Relaxed structures from a DFT study of these cases:
- tricarbonyl(trimethylenemethane)ruthenium adsorbed on a full inhibitor layer of trimethoxy(phenyl)silane (bound by SiPh(OMe)3 + H* → SiC8H11O2* + CH4O; 2.1 per nm²) on amorphous SiO2 with 4.1 OH per nm²
- the reaction O-H* + Ru(tmm)(CO)3 → O-Ru(CO)3(tmm·H)* (Ru(tmm)(CO)3 = tricarbonyl(trimethylenemethane)ruthenium) at a full inhibitor layer of trimethoxy(phenyl)silane (bound by SiPh(OMe)3 + H* → SiC8H11O2* + CH4O; 2.1 per nm²) on amorphous SiO2 with 4.1 OH per nm²
- the reaction [C8H11O2Si]* + Ru(tmm)(CO)3 → [C8H11O2Si]Ru(tmm)(CO)2* + CO (Ru(tmm)(CO)3 = tricarbonyl(trimethylenemethane)ruthenium) at a full inhibitor layer of trimethoxy(phenyl)silane (bound by SiPh(OMe)3 + H* → SiC8H11O2* + CH4O; 2.1 per nm²) on amorphous SiO2 with 4.1 OH per nm²
- the reaction Ru(tmm)(CO)3 → Ru(tmm)(CO)2* + CO (Ru(tmm)(CO)3 = tricarbonyl(trimethylenemethane)ruthenium) at a full inhibitor layer of trimethoxy(phenyl)silane (bound by SiPh(OMe)3 + H* → SiC8H11O2* + CH4O; 2.1 per nm²) on amorphous SiO2 with 4.1 OH per nm²
- tricarbonyl(trimethylenemethane)ruthenium adsorbed on a full inhibitor layer of trimethoxy(phenyl)silane (bound by SiPh(OMe)3 + H* → SiC8H11O2* + CH4O; 2.1 per nm²), less one molecule per cell, on amorphous SiO2 with 4.1 OH per nm²
- the reaction O-H* + Ru(tmm)(CO)3 → O-Ru(CO)3(tmm·H)* (Ru(tmm)(CO)3 = tricarbonyl(trimethylenemethane)ruthenium) at a full inhibitor layer of trimethoxy(phenyl)silane (bound by SiPh(OMe)3 + H* → SiC8H11O2* + CH4O; 2.1 per nm²), less one molecule per cell, on amorphous SiO2 with 4.1 OH per nm²
- the reaction Ru(tmm)(CO)3 → Ru(tmm)(CO)2* + CO (Ru(tmm)(CO)3 = tricarbonyl(trimethylenemethane)ruthenium) at a full inhibitor layer of trimethoxy(phenyl)silane (bound by SiPh(OMe)3 + H* → SiC8H11O2* + CH4O; 2.1 per nm²), less one molecule per cell, on amorphous SiO2 with 4.1 OH per nm²
- the reaction [C8H11O2Si]* + Ru(tmm)(CO)3 → [C8H11O2Si]Ru(tmm)(CO)2* + CO (Ru(tmm)(CO)3 = tricarbonyl(trimethylenemethane)ruthenium) at a full inhibitor layer of trimethoxy(phenyl)silane (bound by SiPh(OMe)3 + H* → SiC8H11O2* + CH4O; 2.1 per nm²), less one molecule per cell, on amorphous SiO2 with 4.1 OH per nm²

They can include metastable forms and reference structures, such as a clean host or a free molecule. Learned potentials proposed many of the starting structures, and made any amorphous part.

A slab (C16H32O64Si31), relaxed in r2SCAN+rVV10 with the first 34 atoms held:
143
Lattice="12.0481 0 0 -0.1842 12.0409 0 0 0 30" pbc="T T F"
H 6.495 8.504 6
H 1.397 2.37 6.221
H 5.891 4.253 6.189
H 11.44 11.547 6.235
O 0.269 11.591 6.618
O 0.771 2.226 6.933
O 8.161 3.645 7.092
H 10.633 4.226 7.212
Si 6.606 3.958 7.436
Si 6.571 8.685 7.449
Si 0.771 0.764 7.654
O 7.192 10.182 7.744
H 2.94 4.14 7.884
Si 9.444 3.98 8.027
O 5.941 2.668 8.148
O 7.549 7.546 8.092
O 5.076 8.57 8.086
O 2.237 0.405 8.21
O 6.488 5.182 8.481
O 9.145 0.083 8.704
O 11.695 0.874 8.784
O 9.067 5.368 8.81
O 3.884 10.753 8.875
O 9.703 2.679 8.951
Si 7.654 6.183 8.968
Si 7.948 10.878 9.001
Si 3.326 0.06 9.346
Si 10.2 1.178 9.301
Si 4.285 9.267 9.312
O 8.806 9.659 9.647
O 2.968 8.441 9.835
O 6.863 11.426 10.101
O 5.329 9.28 10.562
O 2.308 11.819 10.685
Si 3.016 4.3 9.33
O 3.036 5.896 9.463
O 4.471 1.162 9.659
Si 5.366 2.511 9.67
O 4.377 3.738 9.994
O 1.794 3.625 10.156
O 7.318 6.452 10.524
Si 2.858 7.025 10.572
O 6.518 2.618 10.82
O 10.34 1.093 10.9
Si 9.189 9.473 11.213
O 1.407 6.797 11.26
O 10.675 10.015 11.443
O 11.707 3.276 11.537
O 4.129 7.039 11.592
Si 1.268 3.329 11.66
O 9.015 7.963 11.741
Si 7.097 11.487 11.709
O 9.028 3.168 11.78
Si 10.439 2.353 11.926
Si 4.98 8.4 11.925
O 7.967 0.852 12.04
Si 7.601 2.422 12.02
Si 7.682 7.066 11.968
Si 1.992 0.309 12.121
O 8.154 10.341 12.105
O 1.956 1.947 12.21
O 0.3 11.852 12.319
O 6.412 7.937 12.521
O 1.633 4.594 12.649
Si 1.131 6.151 12.722
Si 11.428 10.608 12.739
O 5.854 11.341 12.732
O 3.996 9.272 12.864
O 8.017 5.921 13.044
O 0.318 9.379 13.213
H 5.577 5.01 13.346
O 11.654 6.22 13.281
O 2.728 11.643 13.257
O 10.747 1.796 13.398
O 7.101 2.736 13.529
H 3.809 4.961 13.457
O 1.912 7.181 13.727
O 10.352 11.184 13.819
Si 3.365 10.307 13.94
C 4.731 4.887 14.024
Si 1.143 8.516 14.302
H 7.93 10.265 14.411
Si 5.946 11.306 14.392
Si 10.334 0.647 14.461
H 4.792 3.893 14.482
O 9.254 4.265 14.648
Si 8.546 5.715 14.561
O 8.782 0.934 14.806
Si 11.272 6.586 14.84
Si 7.436 1.841 14.879
O 9.687 6.832 14.927
O 2.272 9.521 14.862
O 7.099 10.302 14.897
O 4.531 10.76 14.938
O 6.227 0.766 14.959
O 4.723 5.912 15.019
H 2.152 2.032 15.073
H 2.265 3.8 15.178
O 0.026 7.931 15.324
H 9.433 3.942 15.548
O 7.345 5.92 15.605
C 2.021 2.891 15.731
O 11.283 0.702 15.755
O 11.819 5.404 15.783
H 11.791 1.524 15.911
H 3.797 8.045 16.125
O 7.514 2.704 16.224
O 0.656 2.91 16.163
Si 5.84 5.942 16.194
H 6.831 3.35 16.506
H 2.686 2.793 16.591
Si 11.967 4.208 16.843
C 4.398 8.22 17.008
O 5.804 4.534 17.064
O 10.45 3.707 17.168
C 5.471 7.371 17.286
H 3.278 9.95 17.595
H 3.818 4.653 17.715
H 1.028 6.837 17.652
C 4.1 9.29 17.843
H 10.599 1.813 18.027
C 4.788 4.258 18.029
H 9.03 2.624 18.148
H 4.716 3.176 18.143
C 10.105 2.771 18.198
C 0.919 4.779 18.285
C 1.328 6.114 18.403
C 6.239 7.613 18.432
H 7.084 6.972 18.663
H 5.052 4.707 18.988
C 4.87 9.515 18.977
H 1.064 2.819 19.182
H 10.386 3.171 19.176
C 1.345 3.865 19.26
C 5.939 8.675 19.274
C 2.13 6.523 19.462
H 2.457 7.554 19.525
H 4.644 10.351 19.629
H 6.544 8.856 20.154
C 2.136 4.275 20.326
C 2.528 5.605 20.427
H 2.453 3.556 21.073
H 3.154 5.925 21.251

A slab (C23H38O67RuSi31), relaxed in r2SCAN+rVV10 with the first 34 atoms held:
160
Lattice="12.0481 0 0 -0.1842 12.0409 0 0 0 32.5" pbc="T T F"
H 6.495 8.504 6
H 1.397 2.37 6.221
H 5.891 4.253 6.189
H 11.44 11.547 6.236
O 0.269 11.591 6.618
O 0.771 2.226 6.933
O 8.161 3.645 7.092
H 10.633 4.226 7.212
Si 6.606 3.958 7.436
Si 6.571 8.685 7.449
Si 0.771 0.764 7.654
O 7.192 10.182 7.744
H 2.94 4.14 7.884
Si 9.444 3.98 8.027
O 5.941 2.668 8.148
O 7.549 7.546 8.092
O 5.076 8.57 8.086
O 2.237 0.405 8.21
O 6.488 5.182 8.481
O 9.145 0.083 8.704
O 11.695 0.874 8.784
O 9.067 5.368 8.81
O 3.884 10.753 8.875
O 9.703 2.679 8.951
Si 7.654 6.183 8.968
Si 7.948 10.878 9.001
Si 3.326 0.06 9.347
Si 10.2 1.178 9.301
Si 4.285 9.267 9.312
O 8.806 9.659 9.647
O 2.968 8.441 9.835
O 6.863 11.426 10.101
O 5.329 9.28 10.562
O 2.308 11.819 10.685
Si 3 4.284 9.335
O 2.972 5.878 9.503
O 4.475 1.162 9.664
Si 5.369 2.516 9.67
O 4.374 3.741 9.993
O 1.784 3.559 10.135
O 7.284 6.474 10.506
Si 2.832 7.032 10.591
O 6.549 2.635 10.795
O 10.373 1.097 10.903
Si 9.181 9.465 11.216
O 1.401 6.83 11.334
O 10.672 9.99 11.449
O 11.754 3.253 11.649
O 4.123 7.047 11.591
Si 1.32 3.307 11.671
O 8.994 7.955 11.739
Si 7.098 11.5 11.702
O 9.081 3.143 11.825
Si 4.976 8.405 11.923
O 7.987 0.856 12.007
Si 10.484 2.305 11.993
Si 7.63 2.428 11.996
Si 7.653 7.064 11.954
Si 2.002 0.295 12.128
O 8.138 10.335 12.108
O 2 1.926 12.223
O 0.311 11.832 12.32
O 6.404 7.951 12.529
O 1.786 4.59 12.592
Si 11.448 10.577 12.737
O 5.843 11.4 12.724
Si 1.219 6.11 12.787
O 4.009 9.278 12.879
O 7.947 5.876 12.987
O 0.375 9.355 13.173
O 2.737 11.631 13.265
O 10.782 1.704 13.457
O 7.083 2.728 13.496
O 11.792 6.04 13.457
H 4.31 5.718 13.56
O 1.978 7.177 13.774
O 10.378 11.12 13.833
Si 3.37 10.305 13.957
H 7.831 10.188 14.206
Si 1.171 8.508 14.298
Si 5.934 11.354 14.376
Si 10.333 0.568 14.541
H 5.193 4.471 14.452
C 4.435 5.257 14.537
Si 8.587 5.696 14.463
H 0.418 3.747 14.577
O 9.372 4.287 14.575
O 8.745 0.894 14.744
O 9.677 6.885 14.695
Si 7.434 1.834 14.836
H 1.865 2.734 14.787
O 7.128 10.376 14.839
H 3.492 4.814 14.86
Si 11.245 6.601 14.911
O 2.283 9.523 14.885
O 4.541 10.773 14.95
O 6.2 0.797 15.004
C 1.017 3.189 15.297
H 9.078 3.767 15.34
O 0.023 7.963 15.302
O 4.819 6.271 15.48
O 7.449 5.794 15.583
H 0.393 2.407 15.729
H 1.484 0.202 15.859
O 11.132 0.6 15.908
O 7.633 2.782 16.122
O 11.461 5.585 16.131
H 5.53 8.87 16.191
O 1.535 4.063 16.318
Si 6.1 6.018 16.44
O 9.224 9.067 16.356
H 6.948 3.381 16.494
H 2.636 6.862 16.688
C 9.715 10.025 16.719
C 1.839 0.428 16.865
H 2.844 0.008 16.966
H 1.895 1.506 16.991
H 0.978 9.924 16.965
H 10.285 2.738 17.118
O 5.964 4.568 17.222
Si 0.446 4.904 17.195
C 5.961 8.723 17.172
H 3.918 4.142 17.286
H 9.637 4.34 17.57
C 6.288 7.433 17.598
H 5.928 10.818 17.642
Ru 10.56 11.488 17.64
C 2.3 6.986 17.714
C 0.546 10.448 17.807
C 10.275 3.512 17.892
C 0.794 11.831 17.909
C 9.128 0.426 17.978
C 4.777 4.228 17.955
C 6.183 9.823 17.991
H 3.621 8.638 18.066
O 11.596 3.96 18.171
C 1.317 6.14 18.246
O 8.13 0.869 18.312
H 4.957 3.272 18.445
C 2.872 7.984 18.492
H 4.565 4.988 18.711
H 0.406 9.832 18.687
C 0.274 0.583 18.846
H 0.354 1.662 18.758
H 9.864 3.088 18.808
C 6.844 7.269 18.873
H 7.111 6.276 19.223
C 10.235 10.581 19.227
C 6.732 9.644 19.255
C 0.935 6.32 19.582
C 7.062 8.366 19.697
H 0.094 0.214 19.849
C 2.487 8.143 19.819
H 6.903 10.5 19.899
H 0.175 5.674 20.007
O 10.037 10.037 20.216
C 1.52 7.307 20.366
H 2.942 8.92 20.423
H 7.494 8.228 20.682
H 1.219 7.426 21.4

A slab (C23H38O67RuSi31), relaxed in r2SCAN+rVV10 with the first 34 atoms held:
160
Lattice="12.0481 0 0 -0.1842 12.0409 0 0 0 32.5" pbc="T T F"
H 6.495 8.504 6
H 1.397 2.37 6.221
H 5.891 4.253 6.189
H 11.44 11.547 6.236
O 0.269 11.591 6.618
O 0.771 2.226 6.933
O 8.161 3.645 7.092
H 10.633 4.226 7.212
Si 6.606 3.958 7.436
Si 6.571 8.685 7.449
Si 0.771 0.764 7.654
O 7.192 10.182 7.744
H 2.94 4.14 7.884
Si 9.444 3.98 8.027
O 5.941 2.668 8.148
O 7.549 7.546 8.092
O 5.076 8.57 8.086
O 2.237 0.405 8.21
O 6.488 5.182 8.481
O 9.145 0.083 8.704
O 11.695 0.874 8.784
O 9.067 5.368 8.81
O 3.884 10.753 8.875
O 9.703 2.679 8.951
Si 7.654 6.183 8.968
Si 7.948 10.878 9.001
Si 3.326 0.06 9.347
Si 10.2 1.178 9.301
Si 4.285 9.267 9.312
O 8.806 9.659 9.647
O 2.968 8.441 9.835
O 6.863 11.426 10.101
O 5.329 9.28 10.562
O 2.308 11.819 10.685
Si 3 4.284 9.336
O 2.972 5.878 9.503
O 4.475 1.163 9.664
Si 5.369 2.516 9.67
O 4.375 3.741 9.993
O 1.786 3.558 10.136
O 7.282 6.475 10.505
Si 2.832 7.032 10.592
O 6.549 2.634 10.797
O 10.373 1.097 10.903
Si 9.182 9.465 11.216
O 1.4 6.829 11.334
O 10.673 9.989 11.449
O 11.753 3.254 11.646
O 4.123 7.047 11.592
Si 1.319 3.307 11.671
O 8.994 7.955 11.737
Si 7.099 11.499 11.703
O 9.08 3.142 11.826
Si 4.975 8.405 11.923
O 7.988 0.855 12.007
Si 10.484 2.305 11.993
Si 7.63 2.426 11.997
Si 7.653 7.065 11.951
Si 2.002 0.295 12.128
O 8.139 10.335 12.108
O 1.996 1.926 12.227
O 0.312 11.829 12.319
O 6.404 7.951 12.529
O 1.782 4.589 12.593
Si 11.449 10.574 12.738
O 5.846 11.398 12.726
Si 1.217 6.111 12.787
O 4.01 9.279 12.879
O 7.949 5.876 12.982
O 0.373 9.35 13.175
O 2.737 11.631 13.264
O 10.785 1.706 13.456
O 7.084 2.723 13.498
O 11.79 6.041 13.459
H 4.335 5.676 13.569
O 1.978 7.175 13.774
O 10.381 11.119 13.835
Si 3.369 10.306 13.956
H 7.833 10.183 14.217
Si 1.173 8.505 14.3
Si 5.936 11.349 14.379
Si 10.339 0.569 14.541
H 5.127 4.41 14.521
Si 8.584 5.7 14.459
H 0.501 3.787 14.625
O 9.368 4.291 14.577
C 4.404 5.232 14.56
O 8.749 0.889 14.744
O 9.675 6.888 14.694
Si 7.438 1.829 14.837
O 7.122 10.362 14.843
H 1.946 2.783 14.885
H 3.431 4.839 14.857
Si 11.244 6.601 14.912
O 2.283 9.522 14.885
O 4.539 10.775 14.95
O 6.206 0.792 15.008
H 9.07 3.767 15.337
O 0.027 7.96 15.307
C 1.074 3.228 15.365
O 4.795 6.246 15.498
O 7.438 5.803 15.571
H 1.469 0.223 15.848
H 0.438 2.437 15.765
O 11.142 0.603 15.906
O 7.64 2.777 16.121
O 11.454 5.585 16.131
H 5.393 8.849 16.214
O 1.543 4.098 16.413
Si 6.095 6.015 16.438
O 9.215 9.069 16.363
H 6.959 3.382 16.494
C 9.715 10.025 16.72
C 1.858 0.409 16.85
H 2.665 11.992 16.914
H 1.955 1.48 17.001
H 2.806 6.742 16.978
H 0.993 9.908 16.964
H 10.258 2.747 17.113
O 5.989 4.567 17.229
Si 0.409 4.933 17.24
C 5.878 8.718 17.172
H 3.942 4.151 17.345
H 9.596 4.351 17.53
C 6.272 7.442 17.583
H 5.797 10.812 17.642
Ru 10.574 11.485 17.636
C 0.561 10.438 17.803
C 10.226 3.528 17.878
C 2.332 6.928 17.938
C 0.812 11.82 17.898
C 9.147 0.426 17.983
C 4.824 4.21 17.987
C 6.103 9.827 17.979
O 11.537 3.982 18.188
O 8.151 0.87 18.322
C 1.211 6.184 18.331
H 5.013 3.237 18.439
H 3.73 8.469 18.461
H 0.375 1.656 18.738
H 0.416 9.826 18.685
C 0.293 0.578 18.831
H 9.791 3.113 18.787
H 4.643 4.945 18.775
C 6.893 7.3 18.83
C 2.862 7.905 18.774
H 7.211 6.318 19.168
C 6.719 9.67 19.215
C 10.256 10.574 19.222
C 0.635 6.458 19.579
C 7.111 8.405 19.643
H 0.115 0.216 19.837
H 6.892 10.533 19.849
H 11.818 5.888 19.901
C 2.281 8.156 20.012
O 10.062 10.029 20.211
C 1.163 7.435 20.415
H 7.593 8.284 20.606
H 2.701 8.918 20.66
H 0.706 7.628 21.378

A slab (C16H32O64Si31), relaxed in r2SCAN+rVV10 with the first 34 atoms held:
143
Lattice="12.0481 0 0 -0.1842 12.0409 0 0 0 30" pbc="T T F"
H 6.495 8.504 6
H 1.397 2.37 6.221
H 5.891 4.253 6.189
H 11.44 11.547 6.235
O 0.269 11.591 6.618
O 0.771 2.226 6.933
O 8.161 3.645 7.092
H 10.633 4.226 7.212
Si 6.606 3.958 7.436
Si 6.571 8.685 7.449
Si 0.771 0.764 7.654
O 7.192 10.182 7.744
H 2.94 4.14 7.884
Si 9.444 3.98 8.027
O 5.941 2.668 8.148
O 7.549 7.546 8.092
O 5.076 8.57 8.086
O 2.237 0.405 8.21
O 6.488 5.182 8.481
O 9.145 0.083 8.704
O 11.695 0.874 8.784
O 9.067 5.368 8.81
O 3.884 10.753 8.875
O 9.703 2.679 8.951
Si 7.654 6.183 8.968
Si 7.948 10.878 9.001
Si 3.326 0.06 9.346
Si 10.2 1.178 9.301
Si 4.285 9.267 9.312
O 8.806 9.659 9.647
O 2.968 8.441 9.835
O 6.863 11.426 10.101
O 5.329 9.28 10.562
O 2.308 11.819 10.685
Si 3.009 4.302 9.332
O 3.013 5.896 9.481
O 4.471 1.164 9.661
Si 5.364 2.516 9.67
O 4.374 3.743 9.991
O 1.79 3.615 10.153
O 7.314 6.454 10.523
Si 2.846 7.031 10.587
O 6.518 2.632 10.821
O 10.351 1.096 10.898
Si 9.195 9.473 11.211
O 1.402 6.809 11.296
O 10.688 10 11.432
O 11.714 3.278 11.556
O 4.122 7.047 11.602
Si 1.276 3.33 11.664
O 9.014 7.964 11.736
Si 7.108 11.489 11.709
O 9.041 3.172 11.783
Si 10.448 2.348 11.933
Si 4.978 8.405 11.926
O 7.982 0.858 12.005
Si 7.613 2.423 12.007
Si 7.677 7.074 11.965
Si 1.997 0.313 12.12
O 8.168 10.348 12.104
O 1.964 1.948 12.211
O 0.306 11.851 12.305
O 6.41 7.947 12.52
O 1.657 4.591 12.648
Si 11.46 10.585 12.72
Si 1.144 6.143 12.758
O 5.877 11.362 12.753
O 4.003 9.287 12.867
O 8.002 5.932 13.046
O 0.378 9.365 13.163
O 2.734 11.653 13.257
O 10.749 1.775 13.4
O 11.68 6.177 13.352
O 7.122 2.708 13.528
H 3.81 4.998 13.512
H 5.581 4.984 13.458
O 1.93 7.171 13.76
O 10.399 11.144 13.82
Si 3.365 10.32 13.942
C 4.708 4.864 14.104
Si 1.162 8.522 14.301
Si 5.952 11.303 14.411
Si 10.36 0.606 14.453
H 4.717 3.85 14.52
H 7.948 10.282 14.506
Si 8.548 5.751 14.561
O 8.785 0.848 14.747
O 9.298 4.329 14.704
Si 7.473 1.792 14.857
H 1.788 2.209 14.886
Si 11.261 6.622 14.884
O 9.673 6.892 14.888
O 2.284 9.529 14.869
O 7.078 10.27 14.918
O 4.528 10.773 14.944
O 6.241 0.759 15.006
O 4.702 5.844 15.144
H 2.107 3.893 15.341
O 0.015 7.985 15.309
H 9.02 3.789 15.465
O 7.346 5.923 15.612
C 1.785 2.917 15.714
O 11.284 0.661 15.758
O 11.744 5.517 15.938
H 11.633 1.53 16.044
H 4.183 8.271 16.073
O 7.667 2.711 16.163
O 0.459 2.974 16.243
Si 5.868 5.872 16.269
H 2.478 2.576 16.485
H 6.965 3.321 16.497
Si 11.909 4.303 16.988
C 4.662 8.298 17.044
O 5.921 4.431 17.088
C 5.52 7.259 17.417
O 10.478 3.76 17.527
H 1.354 6.841 17.548
H 3.885 4.407 17.579
H 3.758 10.162 17.587
H 9.284 5.464 17.696
H 4.792 2.897 17.851
C 4.837 3.985 17.911
C 4.416 9.362 17.902
C 9.561 4.565 18.258
C 1.003 4.862 18.327
C 1.584 6.136 18.341
H 8.665 3.97 18.428
C 6.119 7.306 18.682
H 5.01 4.287 18.944
H 6.788 6.509 18.995
H 9.987 4.866 19.219
C 5.02 9.394 19.154
H 2.91 7.494 19.346
H 0.89 2.975 19.367
C 1.326 3.971 19.361
C 2.457 6.51 19.356
C 5.87 8.365 19.546
H 4.831 10.224 19.825
C 2.194 4.343 20.379
C 2.758 5.616 20.376
H 6.343 8.392 20.521
H 2.432 3.645 21.173
H 3.44 5.91 21.166

A slab (C23H38O67RuSi31), relaxed in r2SCAN+rVV10 with the first 34 atoms held:
160
Lattice="12.0481 0 0 -0.1842 12.0409 0 0 0 32.5" pbc="T T F"
H 6.495 8.504 6
H 1.397 2.37 6.221
H 5.891 4.253 6.189
H 11.44 11.547 6.236
O 0.269 11.591 6.618
O 0.771 2.226 6.933
O 8.161 3.645 7.092
H 10.633 4.226 7.212
Si 6.606 3.958 7.436
Si 6.571 8.685 7.449
Si 0.771 0.764 7.654
O 7.192 10.182 7.744
H 2.94 4.14 7.884
Si 9.444 3.98 8.027
O 5.941 2.668 8.148
O 7.549 7.546 8.092
O 5.076 8.57 8.086
O 2.237 0.405 8.21
O 6.488 5.182 8.481
O 9.145 0.083 8.704
O 11.695 0.874 8.784
O 9.067 5.368 8.81
O 3.884 10.753 8.875
O 9.703 2.679 8.951
Si 7.654 6.183 8.968
Si 7.948 10.878 9.001
Si 3.326 0.06 9.347
Si 10.2 1.178 9.301
Si 4.285 9.267 9.312
O 8.806 9.659 9.647
O 2.968 8.441 9.835
O 6.863 11.426 10.101
O 5.329 9.28 10.562
O 2.308 11.819 10.685
Si 3.02 4.296 9.328
O 3.056 5.893 9.45
O 4.475 1.158 9.658
Si 5.367 2.508 9.669
O 4.376 3.731 9.998
O 1.791 3.622 10.147
O 7.318 6.449 10.525
Si 2.865 7.019 10.559
O 6.529 2.615 10.807
O 10.337 1.096 10.903
O 1.405 6.784 11.223
Si 9.174 9.47 11.218
O 11.708 3.271 11.543
O 10.654 10.019 11.46
O 4.128 7.037 11.588
Si 1.272 3.324 11.654
Si 7.083 11.497 11.707
O 9.029 3.163 11.804
O 9.003 7.962 11.752
Si 10.442 2.351 11.936
Si 4.976 8.398 11.924
O 7.965 0.854 12.046
Si 7.593 2.424 12.022
Si 7.673 7.056 11.974
Si 1.985 0.304 12.121
O 8.127 10.333 12.108
O 1.954 1.942 12.207
O 0.29 11.851 12.311
O 6.408 7.936 12.524
O 1.644 4.592 12.632
Si 1.128 6.147 12.686
Si 11.42 10.611 12.749
O 5.826 11.367 12.715
O 3.997 9.275 12.861
O 8 5.91 13.051
O 11.646 6.215 13.222
O 0.303 9.386 13.233
O 2.707 11.629 13.26
O 10.764 1.792 13.412
O 7.049 2.748 13.514
H 5.464 5.112 13.533
H 3.704 5.238 13.697
O 1.906 7.179 13.686
O 10.344 11.2 13.828
Si 3.352 10.297 13.944
H 7.757 10.101 14.148
C 4.63 5.084 14.239
Si 1.141 8.5 14.298
Si 5.92 11.326 14.375
Si 10.281 0.653 14.453
O 9.243 4.219 14.626
Si 8.549 5.679 14.56
H 4.608 4.096 14.714
O 8.745 0.985 14.784
Si 11.289 6.537 14.796
O 7.119 10.347 14.828
Si 7.387 1.876 14.878
O 9.705 6.781 14.915
O 2.276 9.493 14.861
O 4.516 10.77 14.935
O 6.202 0.774 14.968
H 1.966 3.502 14.993
O 4.748 6.122 15.213
O 0.027 7.883 15.301
H 1.93 1.76 15.356
H 9.448 3.91 15.526
O 7.379 5.882 15.632
O 11.861 5.324 15.677
O 11.198 0.711 15.794
C 1.829 2.759 15.781
H 11.639 1.565 16.04
H 9.286 9.775 15.991
O 7.458 2.738 16.22
O 0.516 2.858 16.35
Si 5.926 6.036 16.328
H 4.22 8.463 16.379
H 6.78 3.378 16.524
H 2.583 2.895 16.558
Si 11.923 4.269 16.904
C 9.777 9.652 16.948
H 8.031 11.689 16.987
H 10.371 8.756 17.069
O 5.819 4.606 17.158
C 4.876 8.502 17.24
O 10.404 3.793 17.254
H 0.858 7.005 17.401
C 5.79 7.468 17.464
H 3.803 4.783 17.693
C 0.486 10.807 17.703
Ru 10.794 11.512 17.722
O 1.499 10.259 17.806
H 4.093 10.378 17.913
C 8.546 11.503 17.921
C 4.742 4.369 18.07
H 9.335 5.353 18.129
C 4.799 9.582 18.111
C 9.2 10.252 18.102
H 4.637 3.291 18.198
C 1.208 6.382 18.217
H 8.675 3.711 18.327
C 9.588 4.304 18.313
C 0.879 5.018 18.255
C 6.616 7.536 18.595
H 7.334 6.745 18.791
H 8.176 12.031 18.791
C 11.249 0.923 18.875
H 4.962 4.829 19.035
C 1.994 6.958 19.209
H 2.243 8.01 19.153
C 5.626 9.633 19.226
C 1.369 4.246 19.319
H 10.104 4.213 19.269
C 10.058 10.204 19.262
H 1.136 3.189 19.375
H 10.66 9.315 19.424
C 6.532 8.606 19.473
O 11.326 1.72 19.71
H 5.569 10.477 19.904
H 9.735 10.712 20.164
C 2.15 4.822 20.313
C 2.463 6.177 20.258
H 7.183 8.651 20.338
O 1.73 11.651 20.795
H 3.078 6.625 21.03
C 1.307 10.62 20.957
H 2.517 4.211 21.129
